Relaxed structures: NaLi4NBr2

Films of NaLi4NBr2 with (11-20) faces were cut to different thicknesses. Each has the bulk's composition, and bare surfaces. Indices refer to the conventional cell of the ordered crystal (R-3m). The in-plane lattice was held at the bulk's, and all atoms relaxed.

NaLi4NBr2 (R-3m), relaxed in HSE06:
{"group": "R-3m", "cell": {"a": 3.813, "c": 31.455}, "sites": [["Br", "6c", 0, 0, 0.2734], ["Li", "6c", 0, 0, 0.1717], ["Li", "6c", 0, 0, 0.4401], ["N", "3b", 0, 0, 0.5], ["Na", "3a", 0, 0, 0]]}

NaLi4NBr2 (R-3m), relaxed in r2SCAN+D3(BJ)-ATM:
{"group": "R-3m", "cell": {"a": 3.791, "c": 31.102}, "sites": [["Br", "6c", 0, 0, 0.2738], ["Li", "6c", 0, 0, 0.1724], ["Li", "6c", 0, 0, 0.4394], ["N", "3b", 0, 0, 0.5], ["Na", "3a", 0, 0, 0]]}

The (11-20) surface of NaLi4NBr2 (R-3m), 3.8 Å film, relaxed in HSE06:
16
Lattice="10.7135 -0.0009 0 -1.3569 6.4643 0 0 0 14.8975" pbc="T T F"
Br 1.553 1.335 6.28
Br 7.804 5.128 6.28
Li 4.903 1.692 6.399
Li 4.453 4.771 6.399
Na -0.678 3.232 6.646
Li 7.202 0.277 7.248
Li 2.155 6.186 7.248
N 5.357 0 7.295
Li 2.833 2.954 7.649
N 4.678 3.232 7.603
Li 6.524 3.509 7.649
Na 0 0 8.252
Li 5.132 1.539 8.498
Li 4.225 4.924 8.498
Br 8.482 1.896 8.618
Br 0.874 4.567 8.618

The (11-20) surface of NaLi4NBr2 (R-3m), 3.8 Å film, relaxed in PBEsol:
16
Lattice="10.666 0.0001 0 -1.3503 6.4329 0 0 0 14.8975" pbc="T T F"
Br 1.543 1.308 6.285
Br 7.772 5.125 6.285
Li 4.877 1.689 6.389
Li 4.438 4.744 6.389
Na -0.675 3.216 6.627
Li 7.187 0.28 7.242
Li 2.129 6.153 7.242
N 5.333 0 7.29
N 4.658 3.216 7.607
Li 2.804 2.937 7.656
Li 6.512 3.496 7.656
Na 0 0 8.271
Li 5.113 1.528 8.509
Li 4.202 4.905 8.509
Br 8.448 1.909 8.612
Br 0.868 4.524 8.612

The (11-20) surface of NaLi4NBr2 (R-3m), 3.8 Å film, relaxed in r2SCAN:
16
Lattice="10.6842 -0.0113 0 -1.3594 6.4764 0 0 0 14.8975" pbc="T T F"
Br 1.535 1.329 6.283
Br 7.79 5.136 6.283
Li 4.885 1.695 6.391
Li 4.44 4.77 6.391
Na -0.68 3.238 6.627
Li 7.197 0.274 7.233
Li 2.128 6.191 7.233
N 5.342 -0.006 7.288
N 4.662 3.233 7.609
Li 2.808 2.953 7.665
Li 6.517 3.512 7.665
Na 0 0 8.27
Li 5.119 1.532 8.506
Li 4.205 4.933 8.506
Br 8.469 1.898 8.614
Br 0.856 4.567 8.614

The (11-20) surface of NaLi4NBr2 (R-3m), 3.8 Å film, relaxed in r2SCAN+D3(BJ)-ATM:
16
Lattice="10.596 -0.0126 0 -1.349 6.4269 0 0 0 14.8975" pbc="T T F"
Br 1.521 1.313 6.269
Br 7.726 5.101 6.269
Li 4.841 1.686 6.391
Li 4.406 4.728 6.391
Na -0.675 3.213 6.619
Li 7.148 0.274 7.222
Li 2.099 6.14 7.222
N 5.298 -0.006 7.279
N 4.623 3.207 7.618
Li 2.774 2.927 7.676
Li 6.473 3.488 7.676
Na 0 0 8.279
Li 5.081 1.515 8.506
Li 4.166 4.9 8.506
Br 8.4 1.888 8.629
Br 0.847 4.527 8.629

The (11-20) surface of NaLi4NBr2 (R-3m), 5.7 Å film, relaxed in HSE06:
24
Lattice="10.7135 -0.0009 0 -1.3569 6.4643 0 0 0 16.7949" pbc="T T F"
Li 3.778 0.078 5.827
Li 5.579 6.385 5.827
Br 1.663 1.459 6.214
Br 7.694 5.005 6.214
Na -0.678 3.232 6.429
N 5.357 0 6.755
Li 5.119 1.894 7.085
Li 4.238 4.57 7.085
Na 0 0 8.397
Li 6.453 0.181 8.397
Br 8.495 1.845 8.397
Li 2.827 2.682 8.397
N 4.678 3.232 8.397
Li 6.53 3.781 8.397
Br 0.862 4.618 8.397
Li 2.904 6.282 8.397
Li 5.119 1.894 9.71
Li 4.238 4.57 9.71
N 5.357 0 10.04
Na -0.678 3.232 10.366
Br 1.663 1.459 10.581
Br 7.694 5.005 10.581
Li 3.778 0.078 10.968
Li 5.579 6.385 10.968

The (11-20) surface of NaLi4NBr2 (R-3m), 5.7 Å film, relaxed in PBEsol:
24
Lattice="10.666 0.0001 0 -1.3503 6.4329 0 0 0 16.7949" pbc="T T F"
Li 3.743 0.077 5.827
Li 5.572 6.356 5.827
Br 1.641 1.442 6.259
Br 7.675 4.991 6.259
Na -0.675 3.216 6.452
N 5.333 0 6.754
Li 5.127 1.895 7.076
Li 4.189 4.538 7.076
Na 0 0 8.397
Li 6.447 0.142 8.397
Br 8.435 1.837 8.397
Li 2.801 2.642 8.397
N 4.658 3.216 8.397
Li 6.515 3.791 8.397
Br 0.881 4.595 8.397
Li 2.869 6.291 8.397
Li 5.127 1.895 9.719
Li 4.189 4.538 9.719
N 5.333 0 10.041
Na -0.675 3.216 10.343
Br 1.641 1.442 10.536
Br 7.675 4.991 10.536
Li 3.743 0.077 10.968
Li 5.572 6.356 10.968

The (11-20) surface of NaLi4NBr2 (R-3m), 5.7 Å film, relaxed in r2SCAN:
24
Lattice="10.6842 -0.0113 0 -1.3594 6.4764 0 0 0 16.7949" pbc="T T F"
Li 3.758 0.064 5.809
Li 5.566 6.401 5.809
Br 1.637 1.452 6.234
Br 7.688 5.013 6.234
Na -0.68 3.238 6.433
N 5.342 -0.006 6.754
Li 5.105 1.896 7.074
Li 4.22 4.569 7.074
Na 0 0 8.397
Li 6.45 0.172 8.397
Br 8.473 1.838 8.397
Li 2.798 2.68 8.397
N 4.662 3.233 8.397
Li 6.526 3.785 8.397
Br 0.851 4.628 8.397
Li 2.875 6.293 8.397
Li 5.105 1.896 9.721
Li 4.22 4.569 9.721
N 5.342 -0.006 10.041
Na -0.68 3.238 10.362
Br 1.637 1.452 10.561
Br 7.688 5.013 10.561
Li 3.758 0.064 10.986
Li 5.566 6.401 10.986

The (11-20) surface of NaLi4NBr2 (R-3m), 5.7 Å film, relaxed in r2SCAN+D3(BJ)-ATM:
24
Lattice="10.596 -0.0126 0 -1.349 6.4269 0 0 0 16.7949" pbc="T T F"
Li 3.718 0.057 5.813
Li 5.529 6.358 5.813
Br 1.616 1.44 6.238
Br 7.631 4.974 6.238
Na -0.675 3.213 6.431
N 5.298 -0.006 6.754
Li 5.069 1.886 7.073
Li 4.177 4.528 7.073
Na 0 0 8.397
Li 6.403 0.159 8.397
Br 8.397 1.822 8.397
Li 2.766 2.655 8.397
N 4.623 3.207 8.397
Li 6.481 3.759 8.397
Br 0.85 4.592 8.397
Li 2.844 6.256 8.397
Li 5.069 1.886 9.722
Li 4.177 4.528 9.722
N 5.298 -0.006 10.041
Na -0.675 3.213 10.364
Br 1.616 1.44 10.557
Br 7.631 4.974 10.557
Li 3.718 0.057 10.982
Li 5.529 6.358 10.982

The (11-20) surface of NaLi4NBr2 (R-3m), 7.6 Å film, relaxed in HSE06:
32
Lattice="10.7135 -0.0009 0 -1.3569 6.4643 0 0 0 18.6924" pbc="T T F"
Br 1.661 1.49 6.168
Br 7.696 4.974 6.168
Na -0.678 3.232 6.349
Li 7.136 0.269 6.597
Li 2.22 6.194 6.597
Li 4.827 1.849 6.83
Li 4.529 4.615 6.83
N 5.357 0 7.018
Na 0 0 8.121
Li 2.8 2.856 8.081
Li 6.557 3.607 8.081
N 4.678 3.232 8.242
Br 8.468 1.809 8.32
Br 0.889 4.654 8.32
Li 5.66 1.021 8.68
Li 3.697 5.442 8.68
Li 4.375 2.21 10.012
Li 4.981 4.253 10.012
N 5.357 0 10.45
Br 1.567 1.422 10.372
Br 7.789 5.041 10.372
Li 7.235 0.375 10.611
Na -0.678 3.232 10.572
Li 2.121 6.089 10.611
N 4.678 3.232 11.675
Li 5.208 1.383 11.862
Li 4.149 5.081 11.862
Li 2.899 2.962 12.096
Li 6.458 3.501 12.096
Na 0 0 12.343
Br 8.374 1.742 12.524
Br 0.982 4.722 12.524

The (11-20) surface of NaLi4NBr2 (R-3m), 7.6 Å film, relaxed in PBEsol:
32
Lattice="10.666 0.0001 0 -1.3503 6.4329 0 0 0 18.6924" pbc="T T F"
Br 1.644 1.479 6.204
Br 7.672 4.954 6.204
Na -0.675 3.216 6.386
Li 7.126 0.28 6.611
Li 2.189 6.152 6.611
Li 4.794 1.85 6.808
Li 4.522 4.583 6.808
N 5.333 0 7.01
Na 0 0 8.14
Li 2.771 2.825 8.11
Li 6.544 3.608 8.11
N 4.658 3.216 8.25
Br 8.423 1.796 8.352
Br 0.892 4.637 8.352
Li 5.637 1.035 8.668
Li 3.679 5.398 8.668
Li 4.354 2.182 10.024
Li 4.961 4.251 10.024
Br 1.568 1.42 10.34
Br 7.748 5.012 10.34
N 5.333 0 10.442
Li 7.219 0.392 10.582
Na -0.675 3.216 10.552
Li 2.096 6.041 10.582
N 4.658 3.216 11.683
Li 5.197 1.366 11.884
Li 4.119 5.067 11.884
Li 2.864 2.936 12.081
Li 6.451 3.497 12.081
Na 0 0 12.307
Br 8.347 1.738 12.488
Br 0.969 4.695 12.488

The (11-20) surface of NaLi4NBr2 (R-3m), 7.6 Å film, relaxed in r2SCAN:
32
Lattice="10.6842 -0.0113 0 -1.3594 6.4764 0 0 0 18.6924" pbc="T T F"
Br 1.638 1.483 6.186
Br 7.686 4.982 6.186
Na -0.68 3.238 6.361
Li 7.127 0.278 6.573
Li 2.198 6.188 6.573
Li 4.795 1.851 6.818
Li 4.53 4.614 6.818
N 5.342 -0.006 7.009
Na 0 0 8.143
Li 2.772 2.853 8.1
Li 6.552 3.612 8.1
N 4.662 3.233 8.249
Br 8.451 1.801 8.336
Br 0.874 4.664 8.336
Li 5.645 1.024 8.67
Li 3.68 5.441 8.67
Li 4.36 2.203 10.022
Li 4.965 4.262 10.022
N 5.342 -0.006 10.444
Br 1.554 1.426 10.356
Br 7.771 5.039 10.356
Na -0.68 3.238 10.55
Li 7.232 0.374 10.592
Li 2.093 6.091 10.592
N 4.662 3.233 11.684
Li 5.21 1.376 11.875
Li 4.115 5.089 11.875
Li 2.878 2.949 12.119
Li 6.447 3.516 12.119
Na 0 0 12.331
Br 8.366 1.744 12.507
Br 0.959 4.721 12.507

The (11-20) surface of NaLi4NBr2 (R-3m), 7.6 Å film, relaxed in r2SCAN+D3(BJ)-ATM:
32
Lattice="10.596 -0.0126 0 -1.349 6.4269 0 0 0 18.6924" pbc="T T F"
Br 1.628 1.473 6.193
Br 7.619 4.942 6.193
Na -0.675 3.213 6.372
Li 7.077 0.287 6.578
Li 2.17 6.127 6.578
Li 4.743 1.842 6.814
Li 4.504 4.572 6.814
N 5.298 -0.006 7.003
Na 0 0 8.15
Li 2.742 2.819 8.129
Li 6.505 3.596 8.129
N 4.623 3.207 8.262
Br 8.379 1.786 8.353
Br 0.868 4.628 8.353
Li 5.586 1.028 8.659
Li 3.66 5.386 8.659
Li 4.335 2.173 10.033
Li 4.912 4.241 10.033
Br 1.542 1.415 10.339
Br 7.705 5 10.339
N 5.298 -0.006 10.431
Na -0.675 3.213 10.543
Li 7.179 0.382 10.564
Li 2.068 6.032 10.564
N 4.623 3.207 11.689
Li 5.179 1.359 11.878
Li 4.068 5.055 11.878
Li 2.844 2.914 12.114
Li 6.403 3.501 12.114
Na 0 0 12.32
Br 8.294 1.728 12.5
Br 0.953 4.686 12.5

The (11-20) surface of NaLi4NBr2 (R-3m), 9.5 Å film, relaxed in HSE06:
40
Lattice="10.7135 -0.0009 0 -1.3569 6.4643 0 0 0 20.5899" pbc="T T F"
Br 1.718 1.532 6.157
Br 7.639 4.932 6.157
Na -0.678 3.232 6.253
Li 7.134 0.284 6.563
Li 2.223 6.18 6.563
Li 4.817 1.875 6.78
Li 4.54 4.588 6.78
N 5.357 0 6.946
Na 0 0 8.056
Br 8.488 1.804 8.233
Br 0.869 4.659 8.233
Li 2.818 2.803 8.266
Li 6.539 3.66 8.266
N 4.678 3.232 8.389
Li 5.442 1.067 8.612
Li 3.914 5.396 8.612
N 5.357 0 10.295
Li 7.24 0.33 10.295
Br 1.604 1.438 10.295
Li 4.529 2.157 10.295
Na -0.678 3.232 10.295
Li 4.828 4.307 10.295
Br 7.753 5.025 10.295
Li 2.117 6.133 10.295
Li 5.442 1.067 11.978
Li 3.914 5.396 11.978
N 4.678 3.232 12.201
Li 2.818 2.803 12.324
Li 6.539 3.66 12.324
Br 8.488 1.804 12.357
Br 0.869 4.659 12.357
Na 0 0 12.534
N 5.357 0 13.644
Li 4.817 1.875 13.81
Li 4.54 4.588 13.81
Li 7.134 0.284 14.027
Li 2.223 6.18 14.027
Na -0.678 3.232 14.337
Br 1.718 1.532 14.433
Br 7.639 4.932 14.433

The (11-20) surface of NaLi4NBr2 (R-3m), 9.5 Å film, relaxed in PBEsol:
40
Lattice="10.666 0.0001 0 -1.3503 6.4329 0 0 0 20.5899" pbc="T T F"
Br 1.702 1.519 6.204
Br 7.614 4.914 6.204
Na -0.675 3.216 6.29
Li 7.122 0.299 6.589
Li 2.194 6.134 6.589
Li 4.777 1.871 6.762
Li 4.539 4.562 6.762
N 5.333 0 6.947
Na 0 0 8.096
Br 8.443 1.798 8.265
Li 2.789 2.782 8.272
Li 6.527 3.651 8.272
Br 0.873 4.635 8.265
N 4.658 3.216 8.389
Li 5.427 1.079 8.61
Li 3.888 5.354 8.61
N 5.333 0 10.295
Li 7.221 0.349 10.295
Br 1.592 1.431 10.295
Li 4.474 2.138 10.295
Na -0.675 3.216 10.295
Li 4.842 4.295 10.295
Br 7.723 5.002 10.295
Li 2.094 6.084 10.295
Li 5.427 1.079 11.98
Li 3.888 5.354 11.98
N 4.658 3.216 12.2
Br 8.443 1.798 12.325
Li 2.789 2.782 12.318
Li 6.527 3.651 12.318
Br 0.873 4.635 12.325
Na 0 0 12.494
N 5.333 0 13.643
Li 4.777 1.871 13.828
Li 4.539 4.562 13.828
Li 7.122 0.299 14.001
Li 2.194 6.134 14.001
Na -0.675 3.216 14.3
Br 1.702 1.519 14.386
Br 7.614 4.914 14.386

The (11-20) surface of NaLi4NBr2 (R-3m), 9.5 Å film, relaxed in r2SCAN:
40
Lattice="10.6842 -0.0113 0 -1.3594 6.4764 0 0 0 20.5899" pbc="T T F"
Br 1.697 1.522 6.176
Br 7.628 4.943 6.176
Na -0.68 3.238 6.265
Li 7.123 0.298 6.543
Li 2.202 6.167 6.543
Li 4.775 1.873 6.769
Li 4.55 4.593 6.769
N 5.342 -0.006 6.941
Na 0 0 8.085
Br 8.47 1.8 8.247
Br 0.855 4.665 8.247
Li 2.79 2.807 8.269
Li 6.535 3.658 8.269
N 4.662 3.233 8.39
Li 5.437 1.069 8.605
Li 3.888 5.396 8.605
N 5.342 -0.006 10.295
Li 7.235 0.332 10.295
Br 1.576 1.435 10.295
Li 4.506 2.152 10.295
Na -0.68 3.238 10.295
Li 4.819 4.313 10.295
Br 7.749 5.031 10.295
Li 2.089 6.133 10.295
Li 5.437 1.069 11.984
Li 3.888 5.396 11.984
N 4.662 3.233 12.2
Br 8.47 1.8 12.343
Li 2.79 2.807 12.32
Li 6.535 3.658 12.32
Br 0.855 4.665 12.343
Na 0 0 12.505
N 5.342 -0.006 13.649
Li 4.775 1.873 13.821
Li 4.55 4.593 13.821
Li 7.123 0.298 14.047
Li 2.202 6.167 14.047
Na -0.68 3.238 14.325
Br 1.697 1.522 14.414
Br 7.628 4.943 14.414

The (11-20) surface of NaLi4NBr2 (R-3m), 9.5 Å film, relaxed in r2SCAN+D3(BJ)-ATM:
40
Lattice="10.596 -0.0126 0 -1.349 6.4269 0 0 0 20.5899" pbc="T T F"
Br 1.684 1.51 6.191
Br 7.563 4.905 6.191
Na -0.675 3.213 6.28
Li 7.071 0.308 6.55
Li 2.176 6.106 6.55
Li 4.719 1.86 6.781
Li 4.528 4.554 6.781
N 5.298 -0.006 6.947
Na 0 0 8.104
Br 8.395 1.786 8.266
Li 2.759 2.78 8.289
Li 6.488 3.634 8.289
Br 0.852 4.629 8.266
N 4.623 3.207 8.402
Li 5.398 1.067 8.609
Li 3.849 5.347 8.609
N 5.298 -0.006 10.295
Li 7.182 0.336 10.295
Br 1.561 1.421 10.295
Li 4.469 2.129 10.295
Na -0.675 3.213 10.295
Li 4.778 4.285 10.295
Br 7.686 4.993 10.295
Li 2.065 6.078 10.295
Li 5.398 1.067 11.981
Li 3.849 5.347 11.981
N 4.623 3.207 12.188
Br 8.395 1.786 12.323
Li 2.759 2.78 12.301
Li 6.488 3.634 12.301
Br 0.852 4.629 12.323
Na 0 0 12.486
N 5.298 -0.006 13.643
Li 4.719 1.86 13.809
Li 4.528 4.554 13.809
Li 7.071 0.308 14.04
Li 2.176 6.106 14.04
Na -0.675 3.213 14.31
Br 1.684 1.51 14.399
Br 7.563 4.905 14.399
